Relaxed structures: Fm-3m PbSe(100) on P-4m2 AlInP2(100) [zincblende (110)]

6 cells of PbSe(100) on 5 of AlInP2(100), with [01-3] along [02-1]; the film is strained by +2.9% and −2.4% in the plane and +0.2% along its normal. The learned potential PET-MAD placed the film on the substrate, for up to three pairs of terminations. DFT then relaxed up to 6 Å on each side of the interface, with the rest of the substrate held and the rest of the film rigid, and the same atoms of each slab alone.

The strained slab of Fm-3m PbSe(100) alone (48 Pb and 48 Se atoms), relaxed in r2SCAN+rVV10:
96
Lattice="-7.9992 5.688 0 -3.9996 -11.3759 0 0 0 34.56" pbc="T T F"
Se -5.386 -8.285 6.552
Pb -8.574 -7.302 6.611
Pb -4.576 -5.408 6.61
Se -7.385 -4.491 6.552
Pb -10.575 -3.511 6.61
Se -3.386 -2.598 6.552
Pb -6.575 -1.613 6.611
Se -9.385 -0.7 6.552
Pb -2.576 0.28 6.611
Se -5.385 1.197 6.552
Pb -8.575 2.177 6.611
Se -7.385 4.988 6.552
Pb -5.477 -8.266 9.486
Se -8.427 -7.323 9.512
Se -4.428 -5.431 9.511
Pb -7.476 -4.47 9.485
Se -10.428 -3.534 9.511
Pb -3.477 -2.578 9.485
Se -6.427 -1.636 9.512
Pb -9.476 -0.68 9.485
Se -2.429 0.257 9.512
Pb -5.476 1.218 9.486
Se -8.428 2.154 9.512
Pb -7.477 5.008 9.486
Se -5.47 -8.262 12.663
Pb -8.47 -7.314 12.663
Pb -4.47 -5.418 12.663
Se -7.47 -4.47 12.663
Pb -10.47 -3.522 12.663
Se -3.47 -2.574 12.663
Pb -6.47 -1.626 12.663
Se -9.47 -0.678 12.663
Pb -2.47 0.27 12.663
Se -5.47 1.218 12.663
Pb -8.47 2.166 12.663
Se -7.47 5.01 12.663
Pb -5.47 -8.262 15.741
Se -8.47 -7.314 15.741
Se -4.47 -5.418 15.741
Pb -7.47 -4.47 15.741
Se -10.47 -3.522 15.741
Pb -3.47 -2.574 15.741
Se -6.47 -1.626 15.741
Pb -9.47 -0.678 15.741
Se -2.47 0.27 15.741
Pb -5.47 1.218 15.741
Se -8.47 2.166 15.741
Pb -7.47 5.01 15.741
Se -5.47 -8.262 18.819
Pb -8.47 -7.314 18.819
Pb -4.47 -5.418 18.819
Se -7.47 -4.47 18.819
Pb -10.47 -3.522 18.819
Se -3.47 -2.574 18.819
Pb -6.47 -1.626 18.819
Se -9.47 -0.678 18.819
Pb -2.47 0.27 18.819
Se -5.47 1.218 18.819
Pb -8.47 2.166 18.819
Se -7.47 5.01 18.819
Pb -5.47 -8.262 21.898
Se -8.47 -7.314 21.898
Se -4.47 -5.418 21.898
Pb -7.47 -4.47 21.898
Se -10.47 -3.522 21.898
Pb -3.47 -2.574 21.898
Se -6.47 -1.626 21.898
Pb -9.47 -0.678 21.898
Se -2.47 0.27 21.898
Pb -5.47 1.218 21.898
Se -8.47 2.166 21.898
Pb -7.47 5.01 21.898
Se -5.467 -8.265 25.091
Pb -8.465 -7.318 25.101
Pb -4.465 -5.422 25.101
Se -7.467 -4.473 25.091
Pb -10.464 -3.526 25.101
Se -3.467 -2.577 25.091
Pb -6.465 -1.63 25.101
Se -9.466 -0.681 25.091
Pb -2.465 0.266 25.101
Se -5.467 1.215 25.091
Pb -8.465 2.162 25.101
Se -7.467 5.007 25.091
Pb -5.479 -8.268 27.973
Se -8.455 -7.322 27.998
Se -4.455 -5.426 27.998
Pb -7.478 -4.476 27.973
Se -10.455 -3.53 27.998
Pb -3.479 -2.58 27.973
Se -6.455 -1.634 27.998
Pb -9.478 -0.684 27.973
Se -2.456 0.262 27.998
Pb -5.478 1.212 27.973
Se -8.455 2.158 27.998
Pb -7.478 5.004 27.973

The interface (25 Al, 25 In, 50 P, 48 Pb and 48 Se atoms), relaxed in r2SCAN+rVV10:
196
Lattice="-7.9992 5.688 0 -3.9996 -11.3759 0 0 0 56" pbc="T T F"
P -4.002 -9.929 6.676
P -8.002 -4.241 6.676
P -4.002 -4.241 6.676
P -8.002 1.447 6.676
P -4.002 1.447 6.676
Al -6.002 -8.902 7.35
Al -10.001 -3.214 7.35
Al -6.002 -3.214 7.35
Al -2.002 -3.214 7.35
Al -6.002 2.474 7.35
In -3.998 -11.355 8.801
In -7.998 -5.667 8.801
In -3.998 -5.667 8.801
In -7.998 0.021 8.801
In -3.998 0.021 8.801
P -5.999 -7.213 8.968
P -9.999 -1.525 8.968
P -5.999 -1.525 8.968
P -2 -1.525 8.968
P -5.999 4.163 8.968
P -3.999 -9.85 10.888
Al -5.998 -8.547 10.945
P -7.998 -4.162 10.888
P -3.999 -4.162 10.888
Al -9.998 -2.859 10.945
Al -5.998 -2.859 10.945
Al -1.998 -2.859 10.945
P -7.998 1.526 10.888
P -3.999 1.526 10.888
Al -5.998 2.829 10.945
P -5.999 -7.238 12.917
In -7.999 -5.688 12.917
In -4 -5.688 12.917
P -9.999 -1.55 12.917
P -5.999 -1.55 12.917
P -2 -1.55 12.917
In -7.999 0 12.917
In -4 0 12.917
In 0 0 12.917
P -5.999 4.138 12.917
P -4 -9.826 14.917
Al -5.999 -8.532 14.917
P -7.999 -4.138 14.917
P -4 -4.138 14.917
Al -9.999 -2.844 14.917
Al -5.999 -2.844 14.917
Al -2 -2.844 14.917
P -7.999 1.55 14.917
P -4 1.55 14.917
Al -5.999 2.844 14.917
P -5.999 -7.238 16.917
In -7.999 -5.688 16.917
In -4 -5.688 16.917
P -9.999 -1.55 16.917
P -5.999 -1.55 16.917
P -2 -1.55 16.917
In -7.999 0 16.917
In -4 0 16.917
In 0 0 16.917
P -5.999 4.138 16.917
P -4 -9.826 18.917
Al -5.999 -8.532 18.917
P -7.999 -4.138 18.917
P -4 -4.138 18.917
Al -9.999 -2.844 18.917
Al -5.999 -2.844 18.917
Al -2 -2.844 18.917
P -7.999 1.55 18.917
P -4 1.55 18.917
Al -5.999 2.844 18.917
P -5.977 -7.193 20.878
In -7.986 -5.654 20.94
P -6.007 -1.606 20.938
P -2.013 -1.563 20.896
P -10.003 -1.55 20.909
In -7.989 -0.026 20.919
In -4.031 -0.036 20.874
In -0.009 -0.008 20.921
P -5.992 4.166 20.881
In -3.978 -5.632 20.995
Al -5.999 -8.529 22.831
P -4.025 1.624 22.807
P -3.991 -9.796 22.901
Al -1.982 -2.854 22.901
Al -9.981 -2.835 22.921
P -8.008 1.53 22.911
Al -6.066 2.872 22.869
P -7.973 -4.142 23.02
Al -5.973 -2.795 23.035
P -4.004 -4.162 23.114
In -3.959 -0.217 24.449
In -8.065 -6.096 24.614
P -1.891 -1.53 24.831
P -6.063 -7.538 24.939
In -4.077 -6.036 24.948
In -11.843 -5.651 24.879
P -9.927 -1.624 24.914
In -7.995 -0.014 24.917
P -6.099 3.935 24.941
P -5.946 -1.536 25.042
Pb -3.204 -3.079 26.782
Se -11.068 -4.614 27.273
Se -8.684 1.046 27.337
Pb -5.691 -8.962 27.666
Se -4.651 -6.129 27.838
Pb -9.728 -1.897 27.754
Pb -7.417 3.781 27.815
Pb -7.484 -5.487 27.905
Se -6.972 -2.742 27.985
Se -2.788 -0.615 28.006
Pb -5.608 0.056 28.028
Se -4.724 2.873 28.009
Se -5.662 -9.292 30.84
Se -7.751 -5.607 30.758
Se -7.709 3.907 30.837
Pb -4.641 -6.424 30.901
Se -3.695 -3.617 30.923
Pb -6.73 -2.735 30.87
Pb -2.715 -0.823 30.9
Se -5.783 0.093 30.919
Pb -4.678 2.932 30.885
Pb -10.833 -4.599 30.967
Se -9.757 -1.767 30.967
Pb -8.852 1.085 30.976
Pb -5.748 -9.333 33.977
Se -4.748 -6.489 33.977
Pb -7.747 -5.54 33.977
Se -10.747 -4.593 33.977
Pb -3.748 -3.645 33.977
Se -6.747 -2.697 33.977
Pb -9.747 -1.749 33.977
Se -2.748 -0.801 33.977
Pb -5.748 0.147 33.977
Se -8.747 1.095 33.977
Se -4.748 2.991 33.977
Pb -7.747 3.939 33.977
Se -5.748 -9.333 37.055
Pb -4.748 -6.489 37.055
Se -7.747 -5.54 37.055
Pb -10.747 -4.593 37.055
Se -3.748 -3.645 37.055
Pb -6.747 -2.697 37.055
Se -9.747 -1.749 37.055
Pb -2.748 -0.801 37.055
Se -5.748 0.147 37.055
Pb -8.747 1.095 37.055
Pb -4.748 2.991 37.055
Se -7.747 3.939 37.055
Pb -5.748 -9.333 40.133
Se -4.748 -6.489 40.133
Pb -7.747 -5.54 40.133
Se -10.747 -4.593 40.133
Pb -3.748 -3.645 40.133
Se -6.747 -2.697 40.133
Pb -9.747 -1.749 40.133
Se -2.748 -0.801 40.133
Pb -5.748 0.147 40.133
Se -8.747 1.095 40.133
Se -4.748 2.991 40.133
Pb -7.747 3.939 40.133
Se -5.748 -9.333 43.211
Pb -4.748 -6.489 43.211
Se -7.747 -5.54 43.211
Pb -10.747 -4.593 43.211
Se -3.748 -3.645 43.211
Pb -6.747 -2.697 43.211
Se -9.747 -1.749 43.211
Pb -2.748 -0.801 43.211
Se -5.748 0.147 43.211
Pb -8.747 1.095 43.211
Pb -4.748 2.991 43.211
Se -7.747 3.939 43.211
Pb -5.742 -9.337 46.414
Se -4.744 -6.492 46.405
Pb -7.742 -5.545 46.414
Se -10.744 -4.596 46.405
Pb -3.742 -3.649 46.414
Se -6.744 -2.7 46.405
Pb -9.742 -1.753 46.414
Se -2.744 -0.804 46.405
Pb -5.742 0.143 46.414
Se -8.744 1.093 46.405
Se -4.744 2.988 46.405
Pb -7.742 3.935 46.414
Se -5.733 -9.341 49.312
Pb -4.756 -6.495 49.287
Se -7.732 -5.549 49.312
Pb -10.755 -4.599 49.287
Se -3.733 -3.653 49.312
Pb -6.756 -2.703 49.287
Se -9.732 -1.757 49.312
Pb -2.756 -0.807 49.287
Se -5.733 0.139 49.312
Pb -8.755 1.089 49.287
Pb -4.756 2.985 49.287
Se -7.732 3.931 49.312
